Relaxed crystal structures

HfCuGa (P63/mmc), relaxed in MS2:
{"group": "P6_3/mmc", "cell": {"a": 4.181, "c": 6.202}, "sites": [["Hf", "2a", 0, 0, 0], ["Cu", "2c", "1/3", "2/3", 0.25], ["Ga", "2d", "1/3", "2/3", 0.75]]}

HfCuGa (P63mc), relaxed in MS2:
{"group": "P6_3mc", "cell": {"a": 4.137, "c": 6.378}, "sites": [["Hf", "2a", 0, 0, 0], ["Cu", "2b", "1/3", "2/3", 0.1948], ["Ga", "2b", "1/3", "2/3", 0.7719]]}
